Relaxed surfaces of ThHfO4 (C2/c)

Miller indices refer to the conventional cell with roughly a = 7.2 Å, b = 11.1 Å, c = 5.3 Å, beta = 132.5°. A slab's termination, or an adsorbate's site, needn't be the most stable one. Unless it was free, the lattice is the bulk crystal's, which may come from another functional.

A (021) slab (8 Hf, 32 O and 8 Th atoms), relaxed in r2SCAN:
48
Lattice="6.9017 0 0 -0.2221 7.2258 0 0 0 27.5329" pbc="T T F"
O 3.898 0.823 8.013
O 3.818 4.246 8.012
O 1.18 2.195 8.084
O 0.626 6.381 8.381
Hf 4.776 2.534 8.847
Th 1.613 4.242 8.834
Th 5.123 6.115 8.916
Hf 2.043 0.703 8.981
O 6.186 4.019 9.087
O 5.828 1.028 9.794
O 3.132 2.552 9.932
O 2.959 6.142 9.916
O 1.54 0.75 11.038
O 1.327 4.382 11.197
O 5.583 5.869 11.182
O 5.238 2.943 11.815
Hf 2.425 6.252 11.901
Th 6.245 0.814 12.053
Th 2.89 2.613 12.255
Hf 6.485 4.446 12.308
O 3.911 0.505 12.418
O 3.34 4.796 12.986
O 0.672 6.289 13.028
O 0.683 2.677 13.204
O 5.997 4.549 14.329
O 6.008 0.937 14.505
O 3.339 2.43 14.547
O 2.769 6.721 15.115
Hf 0.195 2.779 15.225
Th 3.79 4.613 15.278
Th 0.435 6.412 15.48
Hf 4.254 0.974 15.632
O 1.442 4.283 15.718
O 5.353 2.844 16.336
O 1.096 1.357 16.351
O 5.139 6.476 16.494
O 3.721 1.084 17.617
O 3.548 4.674 17.601
O 0.852 6.198 17.739
O 0.494 3.207 18.446
Th 1.556 1.111 18.617
Hf 4.636 6.523 18.552
Th 5.067 2.983 18.699
Hf 1.904 4.692 18.686
O 6.053 0.845 19.152
O 5.5 5.031 19.449
O 2.861 2.979 19.521
O 2.782 6.403 19.52

A (22-1) slab (8 Hf, 32 O and 8 Th atoms), relaxed in r2SCAN:
48
Lattice="6.6765 0 0 0.2295 8.0273 0 0 0 27.2204" pbc="T T F"
O 4.741 5.626 7.919
O 4.296 0.717 8.312
O 1.668 2.844 8.429
O 1.827 7.232 8.501
Hf 2.469 1.005 8.926
Th 2.939 5.116 9.025
Th 6.008 7.118 8.952
Hf 6.456 3.077 9.435
O 4.487 3.385 9.729
O 0.432 4.987 9.684
O 0.155 1.11 9.801
O 4.16 6.673 10.324
O 2.722 1.33 10.872
O 2.512 4.62 11.334
O 6.577 3.104 11.481
O 6.611 6.893 11.495
Hf 0.623 5.02 11.919
Th 4.005 2.959 12.022
Th 0.8 0.894 12.141
Hf 4.512 6.935 12.279
O 4.991 0.824 12.688
O 5.123 5 12.709
O 2.574 7.249 12.793
O 2.103 2.531 13.315
O 0.889 5.227 13.906
O 0.418 0.509 14.428
O 4.546 2.757 14.512
O 4.677 6.933 14.533
Hf 5.157 0.823 14.941
Th 2.192 6.863 15.079
Th 5.663 4.799 15.198
Hf 2.369 2.737 15.301
O 3.057 0.864 15.725
O 3.092 4.653 15.739
O 0.48 3.137 15.887
O 0.27 6.427 16.349
O 5.509 1.084 16.896
O 2.837 6.647 17.419
O 2.561 2.771 17.536
O 5.181 4.373 17.492
Hf 3.213 4.681 17.785
Th 6.73 2.642 18.195
Th 3.66 0.64 18.268
Hf 0.524 6.753 18.295
O 1.165 0.526 18.719
O 1.325 4.914 18.791
O 5.373 7.041 18.909
O 4.928 2.132 19.301

A (110) slab (6 Hf, 24 O and 6 Th atoms), relaxed in r2SCAN:
36
Lattice="5.2589 0 0 2.3388 6.2535 0 0 0 29.2169" pbc="T T F"
O 5.327 3.3 7.77
Th 3.843 4.948 8.071
O 2.464 0.797 8.36
O 5.197 0.337 8.683
Hf 1.035 2.137 9.07
O 2.47 3.675 9.267
O 4.809 4.976 10.023
Hf 3.716 0.376 10.086
O 4.915 2.11 10.658
O 2.28 1.594 10.984
Th 3.342 3.781 11.498
O 7.233 5.716 11.487
Th 0.742 1.072 12.787
O 4.444 5.408 12.793
O 1.814 3.326 13.293
O 4.444 2.792 13.531
Hf 5.7 4.618 14.14
O 6.937 6.184 14.344
O 1.837 1.104 14.873
Hf 3.073 2.67 15.077
O 4.33 4.496 15.686
O 1.701 3.962 15.924
O 4.33 1.879 16.424
Th 2.773 6.215 16.43
O 1.541 1.572 17.73
Th 5.432 3.506 17.719
O 6.494 5.694 18.233
O 3.858 5.177 18.559
Hf 2.719 0.659 19.13
O 3.965 2.312 19.194
O 6.304 3.612 19.95
Hf 2.48 5.151 20.146
O 1.238 0.698 20.534
O 3.971 0.238 20.856
Th 4.931 2.339 21.146
O 3.446 3.988 21.447

A (021) slab (12 Hf, 48 O and 12 Th atoms), relaxed in r2SCAN with the first 24 atoms held:
72
Lattice="6.9017 0 0 -0.2221 7.2258 0 0 0 34.0585" pbc="T T F"
O 5.993 4.556 14.336
O 5.997 0.918 14.486
O 3.339 2.425 14.521
O 2.781 6.698 15.118
Hf 0.207 2.772 15.207
Th 3.782 4.584 15.336
Th 0.45 6.395 15.46
Hf 4.248 0.982 15.589
O 1.452 4.281 15.678
O 1.115 1.328 16.275
O 5.359 2.835 16.309
O 5.142 6.423 16.46
O 3.768 1.084 17.598
O 3.55 4.672 17.749
O 0.892 6.178 17.784
O 0.556 3.225 18.381
Hf 4.661 6.525 18.47
Th 1.557 1.111 18.599
Th 5.127 2.923 18.723
O 6.128 0.809 18.94
Hf 1.801 4.735 18.852
O 5.57 5.081 19.538
O 2.912 6.588 19.572
O 2.916 2.95 19.723
O 3.894 0.825 8.014
O 3.814 4.25 8.01
O 1.176 2.197 8.088
O 0.623 6.382 8.382
Hf 4.773 2.538 8.844
Th 1.608 4.246 8.834
Th 5.119 6.117 8.913
Hf 2.04 0.704 8.984
O 6.182 4.023 9.081
O 5.827 1.03 9.788
O 3.128 2.557 9.927
O 2.96 6.142 9.922
O 1.541 0.751 11.039
O 1.325 4.389 11.202
O 5.581 5.873 11.183
O 5.236 2.951 11.802
Hf 2.434 6.251 11.912
Th 6.244 0.817 12.045
Th 2.889 2.629 12.242
Hf 6.476 4.451 12.313
O 3.909 0.515 12.42
O 3.34 4.798 13.011
O 0.676 6.294 13.034
O 0.674 2.675 13.191
O 1.333 4.832 20.867
O 1.332 1.213 21.025
O 5.569 2.709 21.048
O 5 6.992 21.638
Hf 2.433 3.056 21.745
Th 6.02 4.878 21.816
Th 2.665 6.689 22.013
Hf 6.475 1.256 22.146
O 3.673 4.556 22.257
O 3.328 1.633 22.876
O 0.683 3.117 22.856
O 0.466 6.756 23.019
O 5.949 1.364 24.137
O 5.781 4.95 24.131
O 3.082 6.476 24.27
O 2.727 3.484 24.977
Th 3.791 1.389 25.145
Hf -0.033 6.802 25.074
Th 0.399 3.261 25.224
Hf 4.136 4.969 25.214
O 1.384 1.124 25.676
O 5.095 3.257 26.048
O 0.831 5.309 25.97
O 5.015 6.682 26.044
